Relaxed structures from a DFT study of Te on P's site at the coherent twin boundary on (111) in BP (F-43m); a rotation twin

They can include metastable forms, forms that only their symmetry keeps from distorting, and reference structures, such as a clean host or a free molecule. Many lattices were held, and may come from another functional. Learned potentials proposed many of the starting structures, and made any amorphous part.

A periodic cell with the fault and a point defect at one site (168 B, 167 P and 1 Te atoms, charge +1), relaxed in r2SCAN:
336
Lattice="9.6139 -5.5506 0 0 11.1011 0 0 0 36.678" pbc="T T T"
P 4.804 -2.774 1.924
P 8.01 -2.775 1.925
P 3.206 0 1.925
P 6.409 -0.001 1.929
P 1.604 2.775 1.925
P 4.81 2.777 1.924
P 8.011 2.773 1.925
P 0 5.546 1.924
P 3.205 5.55 1.929
P 6.407 5.55 1.925
P 1.602 8.323 1.925
P 0 11.1 1.926
B 6.405 -3.699 2.574
B 1.604 -0.927 2.576
B 4.807 -0.925 2.583
B 8.011 -0.927 2.582
B 6.41 1.85 2.582
B 0 1.851 2.576
B 3.209 1.852 2.574
B 1.602 4.624 2.582
B 4.807 4.625 2.583
B 8.01 4.624 2.577
B 0 7.395 2.573
B 3.204 7.4 2.582
P 4.806 -0.925 4.545
P 8.011 -0.927 4.544
P 6.41 1.849 4.544
P 0 1.853 4.535
P 3.214 1.855 4.53
P 1.603 4.623 4.544
P 4.807 4.626 4.545
P 8.007 4.622 4.535
P 0 7.389 4.529
P 3.203 7.4 4.544
P 6.399 7.405 4.53
P 1.606 10.173 4.535
B 3.204 -1.851 5.201
B 6.408 -1.85 5.199
B 1.615 0.931 5.169
B 4.808 0.926 5.199
B 8.012 0.922 5.198
B 0 3.699 5.201
B 3.206 3.7 5.199
B 6.409 3.7 5.201
B 1.602 6.473 5.199
B 4.805 6.476 5.199
B 7.999 6.482 5.17
B 0 9.235 5.17
P 7.985 -4.611 7.119
P 1.628 0.94 7.119
P 0 9.22 7.119
P 3.205 -1.851 7.164
P 6.405 -1.849 7.161
P 4.81 0.927 7.161
P 8.012 0.92 7.16
P 0 3.701 7.164
P 3.208 3.701 7.161
P 6.407 3.699 7.164
P 1.601 6.471 7.161
P 4.803 6.478 7.161
B 0 -0.001 7.605
B 4.806 -2.775 7.824
B 8.008 -2.773 7.821
B 3.208 0.001 7.82
B 6.409 0 7.824
B 1.605 2.777 7.821
B 4.807 2.775 7.824
B 8.01 2.771 7.82
B 0 5.549 7.824
B 3.204 5.55 7.824
B 6.405 5.551 7.821
B 1.603 8.322 7.821
P 4.8 -2.771 9.812
P 7.982 -2.733 9.813
Te 0 0.001 9.801
P 3.255 0.005 9.813
P 6.409 0 9.813
P 7.99 2.729 9.813
P 1.632 2.817 9.813
P 4.813 2.779 9.812
P 0 5.543 9.812
P 3.204 5.551 9.813
P 6.358 5.556 9.813
P 1.624 8.28 9.813
B 7.839 -4.526 10.544
B 3.202 -1.848 10.482
B 6.386 -1.83 10.482
B 4.835 0.935 10.482
B 8.005 0.896 10.482
B 1.774 1.025 10.544
B 0 3.698 10.482
B 3.226 3.721 10.482
B 6.411 3.702 10.482
B 1.608 6.447 10.482
B 4.778 6.485 10.482
B -0.001 9.052 10.544
P 3.207 -1.851 12.442
P 6.404 -1.844 12.445
P 4.813 0.928 12.446
P 8.009 0.919 12.445
P 0 3.705 12.443
P 3.209 3.706 12.445
P 6.406 3.699 12.443
P 1.604 6.469 12.445
P 4.8 6.479 12.445
P 7.984 -4.609 12.479
P 1.629 0.941 12.48
P 0 9.221 12.479
B 6.389 -3.688 13.118
B 1.607 -0.927 13.095
B 4.805 -0.921 13.099
B 8.009 -0.927 13.099
B -0.001 1.858 13.095
B 3.224 1.863 13.118
B 6.412 1.851 13.099
B 1.604 4.624 13.099
B 4.808 4.63 13.098
B 8.005 4.623 13.094
B 0 7.379 13.118
B 3.201 7.401 13.098
P 6.4 -3.694 15.073
P 1.603 -0.924 15.061
P 4.806 -0.922 15.061
P 8.011 -0.925 15.061
P 0 1.852 15.061
P 3.213 1.857 15.073
P 6.41 1.852 15.062
P 1.603 4.625 15.062
P 4.808 4.628 15.061
P 8.011 4.627 15.061
P 0 7.392 15.073
P 3.203 7.402 15.061
B 4.801 -2.771 15.719
B 8.009 -2.773 15.714
B 0 0.001 15.71
B 3.205 0.003 15.714
B 6.409 0.001 15.712
B 1.604 2.777 15.714
B 4.812 2.78 15.719
B 8.012 2.775 15.714
B 0 5.545 15.719
B 3.204 5.552 15.712
B 6.408 5.553 15.714
B 1.601 8.325 15.714
P 4.804 -2.772 17.678
P 8.011 -2.774 17.676
P 0 0.002 17.674
P 3.204 0.002 17.676
P 6.409 0.002 17.674
P 1.602 2.777 17.676
P 4.809 2.779 17.678
P 8.011 2.777 17.676
P 0 5.549 17.678
P 3.204 5.552 17.674
P 6.409 5.552 17.676
P 1.602 8.328 17.676
B 8.011 -4.624 18.326
B 3.203 -1.848 18.329
B 6.408 -1.848 18.326
B 1.602 0.927 18.326
B 4.807 0.927 18.326
B 8.011 0.926 18.326
B 0 3.7 18.329
B 3.205 3.703 18.326
B 6.41 3.703 18.329
B 1.602 6.477 18.326
B 4.806 6.478 18.326
B 0 9.253 18.326
P 8.012 -4.624 20.288
P 3.204 -1.848 20.29
P 6.409 -1.848 20.288
P 1.602 0.927 20.288
P 4.807 0.927 20.288
P 8.011 0.927 20.288
P 0 3.701 20.29
P 3.205 3.703 20.288
P 6.41 3.703 20.29
P 1.602 6.477 20.288
P 4.807 6.478 20.288
P 0 9.253 20.288
B 6.409 -3.698 20.939
B 1.601 -0.923 20.94
B 4.807 -0.923 20.939
B 8.011 -0.923 20.939
B 0 1.851 20.94
B 3.204 1.852 20.939
B 6.409 1.852 20.939
B 1.602 4.627 20.939
B 4.807 4.628 20.94
B 8.012 4.628 20.94
B 0 7.403 20.939
B 3.204 7.403 20.939
P 6.409 -3.698 22.9
P 1.602 -0.923 22.901
P 4.807 -0.923 22.901
P 8.011 -0.923 22.901
P 0 1.852 22.901
P 3.204 1.852 22.9
P 6.409 1.852 22.901
P 1.602 4.628 22.901
P 4.807 4.628 22.901
P 8.012 4.628 22.901
P 0 7.403 22.9
P 3.204 7.403 22.901
B 4.807 -2.773 23.552
B 8.011 -2.773 23.552
B 0 0.002 23.553
B 3.204 0.002 23.552
B 6.409 0.002 23.552
B 1.602 2.777 23.552
B 4.807 2.777 23.552
B 8.011 2.777 23.552
B 0 5.553 23.552
B 3.204 5.553 23.552
B 6.409 5.553 23.552
B 1.602 8.328 23.552
P 4.807 -2.774 25.512
P 8.012 -2.774 25.512
P 0 0.002 25.513
P 3.205 0.002 25.512
P 6.409 0.002 25.512
P 1.602 2.777 25.512
P 4.807 2.777 25.512
P 8.011 2.777 25.512
P 0 5.552 25.512
P 3.205 5.552 25.512
P 6.409 5.552 25.512
P 1.602 8.328 25.512
B 8.011 -4.624 26.165
B 3.205 -1.849 26.165
B 6.409 -1.849 26.165
B 1.603 0.927 26.165
B 4.807 0.927 26.165
B 8.012 0.927 26.165
B 0 3.702 26.165
B 3.205 3.702 26.165
B 6.409 3.702 26.165
B 1.602 6.477 26.165
B 4.807 6.477 26.165
B 0 9.252 26.165
P 8.011 -4.625 28.149
P 3.205 -1.85 28.149
P 6.409 -1.85 28.149
P 1.603 0.926 28.149
P 4.807 0.926 28.149
P 8.012 0.926 28.149
P 0 3.701 28.149
P 3.205 3.701 28.149
P 6.409 3.701 28.149
P 1.602 6.476 28.149
P 4.807 6.476 28.149
P 0 9.251 28.149
B 4.807 -2.775 28.807
B 8.012 -2.775 28.807
B 0 0 28.806
B 3.205 0 28.807
B 6.409 0 28.806
B 1.603 2.776 28.806
B 4.807 2.776 28.806
B 8.012 2.776 28.806
B 0 5.551 28.807
B 3.205 5.551 28.806
B 6.409 5.551 28.807
B 1.603 8.326 28.806
P 4.807 -2.775 30.764
P 8.012 -2.775 30.765
P 0 0 30.764
P 3.205 0 30.765
P 6.409 0 30.764
P 1.602 2.775 30.764
P 4.807 2.775 30.764
P 8.012 2.775 30.764
P 0 5.55 30.765
P 3.205 5.55 30.764
P 6.409 5.55 30.765
P 1.602 8.326 30.764
B 6.409 -3.701 31.417
B 1.602 -0.925 31.417
B 4.807 -0.925 31.417
B 8.012 -0.925 31.417
B 0 1.85 31.417
B 6.409 1.85 31.417
B 3.205 1.85 31.417
B 1.603 4.625 31.417
B 4.807 4.625 31.417
B 8.012 4.625 31.416
B 0 7.401 31.417
B 3.205 7.4 31.417
P 6.409 -3.701 33.377
P 1.602 -0.925 33.377
P 4.807 -0.925 33.377
P 8.011 -0.925 33.377
P 0 1.85 33.377
P 3.205 1.85 33.377
P 6.409 1.85 33.377
P 1.602 4.625 33.377
P 4.807 4.625 33.377
P 8.012 4.625 33.377
P 0 7.4 33.378
P 3.204 7.4 33.377
B 8.012 -4.626 34.03
B 3.204 -1.85 34.029
B 6.409 -1.85 34.03
B 1.603 0.925 34.03
B 4.807 0.925 34.03
B 8.012 0.924 34.03
B 0 3.7 34.029
B 3.205 3.7 34.03
B 6.41 3.7 34.029
B 1.603 6.475 34.03
B 4.807 6.475 34.03
B 0 9.25 34.03
P 8.011 -4.626 35.991
P 3.204 -1.85 35.989
P 6.409 -1.85 35.991
P 1.603 0.925 35.991
P 4.808 0.925 35.991
P 8.011 0.924 35.991
P 0 3.699 35.989
P 3.205 3.7 35.991
P 6.41 3.7 35.989
P 1.602 6.474 35.991
P 4.806 6.475 35.99
P 0 9.25 35.991
B 4.805 -2.775 36.643
B 8.011 -2.775 36.643
B 0 0 36.644
B 3.205 0 36.643
B 6.409 -0.001 36.645
B 1.603 2.775 36.643
B 4.809 2.776 36.642
B 8.011 2.774 36.643
B 0 5.548 36.643
B 3.205 5.55 36.645
B 6.409 5.55 36.643
B 1.603 8.325 36.643

A periodic cell with the fault and a point defect at one site (168 B, 167 P and 1 Te atoms, charge +1), relaxed in r2SCAN:
336
Lattice="9.6139 -5.5506 0 0 11.1011 0 0 0 36.678" pbc="T T T"
P 4.807 -2.775 1.926
P 8.003 -2.769 1.912
P 3.21 -0.001 1.918
P 6.41 0.002 1.926
P 1.603 2.781 1.918
P 4.817 2.782 1.911
P 8.013 2.776 1.926
P 9.61 5.549 1.918
P 0 5.552 1.926
P 3.206 5.552 1.926
P 6.409 5.552 1.926
P 1.603 8.317 1.912
B 6.41 -3.699 2.581
B 9.602 -3.691 2.553
B 4.81 -0.925 2.582
B 8.012 -0.924 2.581
B 3.218 1.859 2.552
B 6.41 1.852 2.581
B 1.603 4.629 2.582
B 4.808 4.627 2.581
B 8.01 4.626 2.582
B 0.001 7.402 2.581
B 3.205 7.402 2.581
B 1.603 10.162 2.552
P 6.409 -3.699 4.545
P 9.589 -3.684 4.503
P 4.813 -0.927 4.545
P 8.012 -0.923 4.545
P 3.232 1.867 4.502
P 6.412 1.852 4.545
P 1.603 4.632 4.545
P 4.809 4.628 4.545
P 8.007 4.624 4.545
P 0 7.401 4.545
P 3.206 7.401 4.545
P 1.603 10.147 4.502
B 1.604 0.926 4.989
B 6.414 -1.851 5.208
B 3.212 -1.848 5.203
B 4.811 0.921 5.203
B 8.013 0.926 5.206
B 0.005 3.707 5.204
B 3.202 3.707 5.203
B 6.406 3.699 5.208
B 9.608 3.702 5.203
B 1.603 6.481 5.208
B 4.808 6.477 5.206
B 8.01 6.471 5.203
P 6.416 -1.853 7.172
P 9.592 -1.805 7.173
Te 1.603 0.926 7.163
P 4.859 0.924 7.173
P 8.013 0.926 7.17
P 3.228 3.746 7.173
P 6.404 3.698 7.172
P 9.587 3.66 7.173
P 1.603 6.484 7.172
P 4.808 6.477 7.17
P 7.963 6.474 7.173
P 3.233 9.21 7.173
B 8.015 -2.776 7.841
B 6.439 -0.007 7.836
B 9.607 0.029 7.836
B 4.806 2.775 7.841
B 7.992 2.756 7.836
B 6.382 5.544 7.836
B 3.213 5.58 7.836
B 1.603 8.33 7.841
B 4.829 8.306 7.836
B 3.376 -0.097 7.901
B 1.604 2.973 7.902
B 9.445 5.454 7.902
P 8.013 -2.775 9.829
P 6.418 -0.001 9.825
P 9.612 0.009 9.825
P 4.807 2.776 9.828
P 8.007 2.77 9.825
P 6.402 5.55 9.825
P 3.208 5.56 9.825
P 1.603 8.327 9.829
P 4.813 8.321 9.825
P 3.235 -0.016 9.86
P 1.604 2.81 9.861
P 9.586 5.535 9.86
B 6.411 -1.85 10.485
B 9.605 -1.838 10.497
B 1.603 0.926 10.463
B 4.823 0.928 10.497
B 8.012 0.926 10.489
B 3.215 3.713 10.497
B 6.409 3.7 10.485
B 9.61 3.687 10.497
B 1.603 6.478 10.485
B 4.808 6.477 10.489
B 7.998 6.479 10.497
B 3.211 9.238 10.497
P 6.41 -1.85 12.447
P 1.603 0.926 12.437
P 8.012 0.925 12.449
P 6.41 3.701 12.447
P 1.603 6.476 12.447
P 4.808 6.476 12.449
P 9.611 -1.845 12.453
P 4.814 0.927 12.453
P 3.21 3.706 12.453
P 9.612 3.695 12.453
P 8.006 6.478 12.453
P 3.208 9.245 12.453
B 6.407 -3.698 13.102
B 9.613 -3.699 13.093
B 1.603 -0.926 13.093
B 4.809 -0.925 13.099
B 8.009 -0.923 13.102
B 3.207 1.851 13.093
B 6.413 1.852 13.102
B 1.603 4.627 13.099
B 4.811 4.628 13.102
B 8.011 4.625 13.099
B 0.001 7.398 13.102
B 3.205 7.398 13.102
P 6.408 -3.699 15.062
P 1.603 -0.924 15.057
P 4.808 -0.925 15.061
P 8.011 -0.924 15.062
P 0.001 1.85 15.058
P 3.204 1.85 15.057
P 6.411 1.851 15.062
P 1.603 4.626 15.061
P 4.808 4.626 15.062
P 8.011 4.625 15.061
P 0 7.4 15.062
P 3.205 7.4 15.062
B 4.806 -2.775 15.713
B 8.012 -2.775 15.71
B 0 0 15.71
B 3.205 0 15.709
B 6.409 0.001 15.713
B 1.602 2.775 15.709
B 4.807 2.775 15.71
B 8.012 2.775 15.712
B 0 5.55 15.712
B 3.205 5.55 15.713
B 6.41 5.551 15.713
B 1.602 8.326 15.71
P 4.806 -2.775 17.674
P 8.012 -2.776 17.672
P 0 0 17.672
P 3.204 0 17.672
P 6.409 0 17.673
P 1.602 2.775 17.672
P 4.806 2.775 17.672
P 8.012 2.775 17.673
P 0 5.55 17.673
P 3.205 5.55 17.673
P 6.409 5.551 17.673
P 1.602 8.326 17.672
B 8.012 -4.626 18.324
B 3.204 -1.85 18.324
B 6.409 -1.85 18.323
B 1.602 0.925 18.323
B 4.806 0.925 18.323
B 8.011 0.925 18.324
B 0 3.7 18.324
B 3.204 3.7 18.324
B 6.409 3.7 18.323
B 1.602 6.475 18.323
B 4.807 6.475 18.324
B 0 9.251 18.324
P 8.011 -4.626 20.285
P 3.204 -1.85 20.285
P 6.409 -1.85 20.285
P 1.602 0.925 20.285
P 4.806 0.925 20.285
P 8.011 0.925 20.285
P 0 3.7 20.285
P 3.204 3.7 20.285
P 6.408 3.7 20.284
P 1.602 6.476 20.285
P 4.806 6.476 20.285
P -0.001 9.251 20.285
B 6.409 -3.701 20.936
B 1.601 -0.925 20.936
B 4.806 -0.925 20.936
B 8.011 -0.926 20.936
B -0.001 1.85 20.936
B 3.204 1.85 20.936
B 6.408 1.85 20.936
B 1.602 4.625 20.936
B 4.806 4.625 20.936
B 8.011 4.625 20.936
B -0.001 7.4 20.936
B 3.204 7.401 20.936
P 6.408 -3.7 22.897
P 1.601 -0.925 22.897
P 4.806 -0.925 22.897
P 8.011 -0.925 22.897
P 3.204 1.85 22.897
P -0.001 1.85 22.897
P 6.408 1.85 22.897
P 1.601 4.625 22.897
P 4.806 4.625 22.897
P 8.011 4.625 22.897
P -0.001 7.401 22.897
P 3.204 7.401 22.897
B 9.613 -5.551 23.548
B 4.806 -2.775 23.548
B 8.011 -2.776 23.548
B 3.204 0 23.548
B 6.408 0 23.548
B 1.601 2.775 23.548
B 4.806 2.775 23.548
B 8.011 2.775 23.548
B -0.001 5.55 23.548
B 3.204 5.55 23.548
B 6.408 5.55 23.548
B 1.601 8.326 23.548
P 4.806 -2.775 25.508
P 8.011 -2.775 25.508
P -0.001 0 25.508
P 3.204 0 25.508
P 6.408 0 25.507
P 1.601 2.775 25.508
P 4.806 2.775 25.508
P 8.011 2.775 25.508
P -0.001 5.551 25.508
P 3.204 5.551 25.508
P 6.408 5.551 25.508
P 1.601 8.326 25.508
B 8.011 -4.625 26.161
B 3.204 -1.85 26.161
B 6.408 -1.85 26.161
B 1.601 0.925 26.161
B 4.806 0.925 26.161
B 8.011 0.925 26.161
B -0.001 3.7 26.161
B 3.204 3.7 26.161
B 6.408 3.7 26.161
B 9.613 3.7 26.161
B 1.601 6.476 26.161
B 4.806 6.476 26.161
P 8.011 -4.625 28.145
P 3.204 -1.85 28.145
P 6.408 -1.85 28.145
P 1.601 0.925 28.145
P 4.806 0.925 28.145
P 8.011 0.925 28.145
P -0.001 3.701 28.145
P 3.204 3.701 28.145
P 6.408 3.701 28.145
P 1.601 6.476 28.145
P 4.806 6.476 28.145
P -0.001 9.251 28.145
B 4.806 -2.775 28.802
B 8.011 -2.775 28.802
B -0.001 0 28.802
B 3.204 0 28.802
B 6.408 0 28.802
B 1.602 2.775 28.802
B 4.806 2.776 28.802
B 8.011 2.776 28.802
B -0.001 5.551 28.802
B 3.204 5.551 28.802
B 6.408 5.551 28.802
B 1.602 8.326 28.802
P 4.806 -2.775 30.76
P 8.011 -2.775 30.76
P 0 0.001 30.76
P 3.204 0.001 30.759
P 6.408 0.001 30.759
P 1.601 2.776 30.76
P 4.806 2.776 30.76
P 8.011 2.776 30.76
P -0.001 5.551 30.76
P 3.204 5.551 30.76
P 6.409 5.551 30.76
P 1.602 8.326 30.76
B 6.408 -3.7 31.412
B 1.602 -0.924 31.412
B 4.806 -0.924 31.412
B 8.011 -0.924 31.412
B -0.001 1.851 31.413
B 3.204 1.851 31.412
B 6.409 1.851 31.412
B 1.602 4.626 31.412
B 4.806 4.626 31.412
B 8.011 4.626 31.412
B -0.001 7.401 31.412
B 3.204 7.401 31.412
P 6.408 -3.699 33.372
P 1.602 -0.924 33.373
P 4.806 -0.924 33.371
P 8.011 -0.924 33.372
P 0 1.851 33.373
P 3.205 1.851 33.373
P 6.409 1.851 33.372
P 1.602 4.626 33.371
P 4.807 4.627 33.372
P 8.012 4.627 33.371
P 0 7.401 33.372
P 3.204 7.401 33.372
B 8.011 -4.624 34.025
B 3.205 -1.85 34.025
B 6.407 -1.848 34.024
B 1.602 0.926 34.026
B 4.807 0.926 34.025
B 8.011 0.926 34.027
B -0.001 3.702 34.025
B 3.205 3.702 34.025
B 6.411 3.702 34.024
B 1.602 6.475 34.024
B 4.807 6.477 34.027
B 0 9.252 34.025
P 8.01 -4.624 35.985
P 3.205 -1.851 35.985
P 6.407 -1.848 35.983
P 9.613 -1.848 35.985
P 1.602 0.926 35.986
P 4.809 0.927 35.985
P 8.012 0.926 35.988
P 3.206 3.703 35.985
P 6.412 3.703 35.983
P 1.602 6.474 35.983
P 4.807 6.477 35.987
P 0 9.251 35.985
B 9.613 -5.55 36.637
B 4.807 -2.774 36.642
B 8.007 -2.771 36.634
B 3.207 0 36.637
B 6.41 0.001 36.642
B 1.603 2.778 36.637
B 4.812 2.779 36.633
B 8.012 2.776 36.642
B 0 5.552 36.642
B 3.205 5.552 36.642
B 6.409 5.552 36.642
B 1.603 8.322 36.633

A periodic cell with the fault and a point defect at one site (168 B, 167 P and 1 Te atoms, charge +1), relaxed in r2SCAN:
336
Lattice="9.6139 -5.5506 0 0 11.1011 0 0 0 36.678" pbc="T T T"
P 8.011 -2.776 1.926
P 3.204 -0.001 1.927
P 6.409 -0.001 1.926
P 1.602 2.774 1.927
P 4.807 2.774 1.926
P 8.012 2.774 1.926
P 0 5.549 1.926
P 3.205 5.549 1.926
P 6.409 5.55 1.926
P 1.602 8.324 1.927
P 4.806 8.325 1.926
P -0.001 11.1 1.927
B 4.807 -0.926 2.58
B 8.011 -0.926 2.579
B -0.001 1.849 2.579
B 3.205 1.849 2.579
B 6.41 1.85 2.579
B 1.602 4.625 2.58
B 4.808 4.625 2.579
B 8.011 4.624 2.58
B 0 7.398 2.579
B 3.205 7.399 2.579
B 6.408 7.4 2.579
B 1.602 10.175 2.579
P 6.408 -3.7 4.539
P 9.613 -3.7 4.539
P 4.808 -0.926 4.54
P 8.01 -0.925 4.539
P 3.207 1.851 4.539
P 6.412 1.851 4.539
P 1.603 4.626 4.54
P 4.809 4.626 4.539
P 8.011 4.625 4.54
P 0.001 7.398 4.539
P 3.205 7.398 4.539
P 1.603 10.174 4.539
B 8.009 -4.625 5.19
B 6.41 -1.85 5.195
B 9.612 -1.849 5.19
B 1.603 0.925 5.189
B 4.811 0.926 5.19
B 8.012 0.925 5.196
B 3.208 3.702 5.19
B 6.41 3.7 5.195
B 1.603 6.475 5.195
B 4.808 6.475 5.196
B 0 9.248 5.19
B 3.206 9.248 5.19
P 9.61 -1.845 7.147
P 1.603 0.925 7.146
P 4.815 0.927 7.147
P 3.211 3.706 7.147
P 8.006 6.478 7.147
P -0.001 9.244 7.147
P 3.208 9.245 7.147
P 6.41 -1.85 7.157
P 8.013 0.925 7.157
P 6.411 3.701 7.157
P 1.603 6.476 7.157
P 4.808 6.476 7.157
B 4.809 -2.776 7.814
B 8.013 -2.775 7.812
B 3.218 -0.006 7.785
B 6.412 0.001 7.814
B 1.604 2.789 7.785
B 4.808 2.776 7.812
B 8.012 2.775 7.814
B 9.603 5.544 7.786
B 0.001 5.552 7.814
B 3.207 5.552 7.814
B 6.409 5.551 7.814
B 1.604 8.327 7.812
P 4.809 -2.776 9.802
P 8.008 -2.771 9.799
P 3.232 -0.013 9.76
P 6.413 0.002 9.802
P 1.604 2.806 9.76
P 4.814 2.78 9.799
P 8.013 2.775 9.802
P 9.59 5.537 9.76
P 0 5.553 9.802
P 3.208 5.553 9.802
P 6.409 5.553 9.802
P 1.604 8.322 9.799
B 1.604 0.926 10.259
B 8.01 -4.618 10.464
B 6.407 -1.846 10.468
B 9.609 -1.85 10.464
B 4.811 0.933 10.464
B 8.014 0.927 10.47
B 3.213 3.701 10.464
B 6.415 3.704 10.468
B 1.604 6.473 10.468
B 4.809 6.477 10.47
B 0.006 9.247 10.464
B 3.202 9.247 10.464
P 6.405 -1.845 12.43
P 9.588 -1.806 12.431
Te 1.604 0.927 12.431
P 4.859 0.93 12.431
P 8.013 0.927 12.432
P 3.234 3.744 12.431
P 6.417 3.706 12.429
P 9.593 3.657 12.431
P 1.604 6.471 12.429
P 4.809 6.478 12.432
P 7.963 6.481 12.431
P 3.229 9.208 12.431
B 4.807 -0.922 13.096
B 7.992 -0.904 13.095
B 9.61 1.824 13.095
B 6.438 1.861 13.095
B 1.604 4.625 13.096
B 4.83 4.647 13.095
B 8.015 4.628 13.096
B 3.212 7.375 13.095
B 6.384 7.412 13.095
B 9.443 -3.599 13.161
B 3.378 1.952 13.161
B 1.604 9.979 13.161
P 6.404 -3.696 15.062
P 9.588 -3.682 15.098
P 4.812 -0.925 15.06
P 8.008 -0.918 15.062
P 3.234 1.868 15.098
P 6.417 1.854 15.062
P 1.604 4.631 15.059
P 4.813 4.632 15.062
P 8.01 4.626 15.059
P 0 7.396 15.062
P 3.208 7.396 15.062
P 1.604 10.146 15.098
B 4.805 -2.774 15.716
B 7.993 -2.761 15.737
B 3.212 -0.001 15.713
B 6.41 0.005 15.716
B 1.604 2.784 15.713
B 4.829 2.789 15.736
B 8.016 2.776 15.716
B 3.208 5.55 15.716
B 9.609 5.549 15.713
B -0.001 5.55 15.716
B 6.412 5.556 15.716
B 1.604 8.304 15.736
P 4.807 -2.773 17.679
P 8.004 -2.768 17.691
P 0 0.001 17.68
P 3.206 0.001 17.68
P 6.41 0.003 17.679
P 1.603 2.778 17.68
P 4.817 2.782 17.691
P 8.014 2.777 17.679
P 0.001 5.551 17.679
P 3.207 5.551 17.679
P 6.411 5.553 17.679
P 1.604 8.317 17.691
B 8.011 -4.623 18.332
B 3.205 -1.85 18.332
B 6.404 -1.845 18.337
B 1.603 0.927 18.329
B 4.809 0.928 18.332
B 8.013 0.927 18.33
B -0.001 3.703 18.332
B 3.207 3.702 18.332
B 6.416 3.705 18.337
B 1.603 6.471 18.337
B 4.808 6.477 18.33
B 0.001 9.251 18.332
P 8.012 -4.624 20.294
P 3.205 -1.849 20.294
P 6.407 -1.847 20.296
P 1.603 0.926 20.293
P 4.808 0.926 20.294
P 8.012 0.926 20.292
P 0.001 3.702 20.294
P 3.205 3.702 20.294
P 6.413 3.703 20.296
P 1.603 6.474 20.296
P 4.808 6.477 20.292
P 0.001 9.252 20.294
B 6.409 -3.699 20.944
B 1.603 -0.924 20.944
B 4.806 -0.923 20.947
B 8.012 -0.924 20.944
B 0 1.851 20.944
B 3.205 1.851 20.944
B 6.41 1.851 20.944
B 1.603 4.625 20.947
B 4.808 4.627 20.944
B 8.013 4.627 20.947
B 0.001 7.401 20.944
B 3.205 7.401 20.944
P 6.409 -3.7 22.906
P 1.603 -0.924 22.906
P 4.807 -0.924 22.907
P 8.012 -0.924 22.905
P 0.001 1.851 22.906
P 3.205 1.851 22.906
P 6.41 1.851 22.906
P 1.603 4.625 22.907
P 4.807 4.626 22.906
P 8.013 4.626 22.907
P 0 7.401 22.906
P 3.205 7.401 22.906
B 4.807 -2.775 23.557
B 8.012 -2.775 23.556
B 0.001 0.001 23.558
B 3.205 0 23.558
B 6.409 0 23.557
B 1.603 2.775 23.558
B 4.807 2.776 23.556
B 8.012 2.776 23.557
B 0 5.551 23.557
B 3.205 5.551 23.557
B 6.409 5.551 23.557
B 1.602 8.326 23.556
P 4.807 -2.775 25.516
P 8.011 -2.776 25.516
P 0 0 25.517
P 3.204 0 25.517
P 6.409 0 25.516
P 1.602 2.775 25.517
P 4.807 2.775 25.516
P 8.011 2.775 25.517
P 0 5.55 25.517
P 3.204 5.55 25.517
P 6.409 5.55 25.517
P 1.602 8.326 25.516
B 8.011 -4.626 26.169
B 3.204 -1.851 26.169
B 6.409 -1.851 26.169
B 1.602 0.925 26.17
B 4.807 0.925 26.169
B 8.011 0.925 26.169
B 0 3.7 26.169
B 3.204 3.7 26.169
B 6.409 3.7 26.169
B 1.602 6.475 26.169
B 4.806 6.475 26.169
B 0 9.25 26.169
P 6.408 -1.851 28.153
P 9.613 -1.852 28.153
P 1.601 0.924 28.154
P 4.806 0.924 28.153
P 8.01 0.924 28.153
P 3.203 3.699 28.153
P 6.408 3.699 28.153
P 9.613 3.699 28.153
P 1.601 6.474 28.153
P 4.806 6.474 28.153
P 8.01 6.474 28.153
P 3.203 9.25 28.153
B 8.01 -2.777 28.81
B 3.203 -0.001 28.81
B 6.408 -0.001 28.81
B 9.613 -0.001 28.81
B 1.601 2.774 28.81
B 4.806 2.774 28.81
B 8.01 2.774 28.81
B 3.204 5.549 28.81
B 6.408 5.549 28.81
B 9.612 5.549 28.81
B 1.601 8.324 28.81
B 4.806 8.325 28.81
P 8.01 -2.777 30.767
P 3.203 -0.002 30.768
P 6.408 -0.002 30.767
P 9.612 -0.002 30.767
P 1.601 2.773 30.767
P 4.805 2.773 30.767
P 8.01 2.773 30.767
P 3.203 5.549 30.767
P 6.408 5.549 30.767
P 9.612 5.549 30.768
P 1.601 8.324 30.767
P 4.805 8.324 30.767
B 9.612 -3.702 31.419
B 4.806 -0.927 31.419
B 8.01 -0.927 31.419
B 3.203 1.848 31.419
B 6.408 1.848 31.419
B 9.612 1.848 31.419
B 1.601 4.624 31.419
B 4.805 4.624 31.419
B 8.01 4.623 31.419
B 3.203 7.399 31.419
B 6.408 7.399 31.419
B 1.601 10.174 31.419
P 9.612 -3.703 33.379
P 4.805 -0.927 33.379
P 8.01 -0.927 33.379
P 3.203 1.848 33.379
P 6.408 1.848 33.379
P 9.612 1.848 33.379
P 1.601 4.623 33.379
P 4.805 4.623 33.379
P 8.01 4.623 33.379
P 3.203 7.399 33.379
P 6.408 7.399 33.379
P 1.601 10.174 33.379
B 6.408 -1.852 34.032
B 9.612 -1.852 34.031
B 1.601 0.923 34.031
B 4.805 0.923 34.032
B 8.01 0.923 34.031
B 3.203 3.698 34.031
B 6.408 3.698 34.032
B 9.613 3.698 34.032
B 1.601 6.474 34.032
B 4.806 6.474 34.032
B 8.01 6.474 34.031
B 3.203 9.249 34.032
P 6.408 -1.852 35.992
P 9.613 -1.852 35.991
P 1.601 0.923 35.992
P 4.806 0.923 35.992
P 8.011 0.923 35.991
P 3.203 3.698 35.992
P 6.408 3.698 35.992
P 9.613 3.699 35.992
P 1.601 6.474 35.992
P 4.806 6.474 35.992
P 8.01 6.474 35.992
P 3.203 9.249 35.992
B 8.01 -2.777 36.644
B 3.204 -0.001 36.644
B 6.408 -0.001 36.644
B 1.601 2.774 36.644
B 4.806 2.774 36.644
B 8.011 2.773 36.644
B -0.001 5.549 36.644
B 3.204 5.549 36.644
B 6.408 5.549 36.644
B 9.613 5.549 36.644
B 1.602 8.324 36.644
B 4.806 8.324 36.644
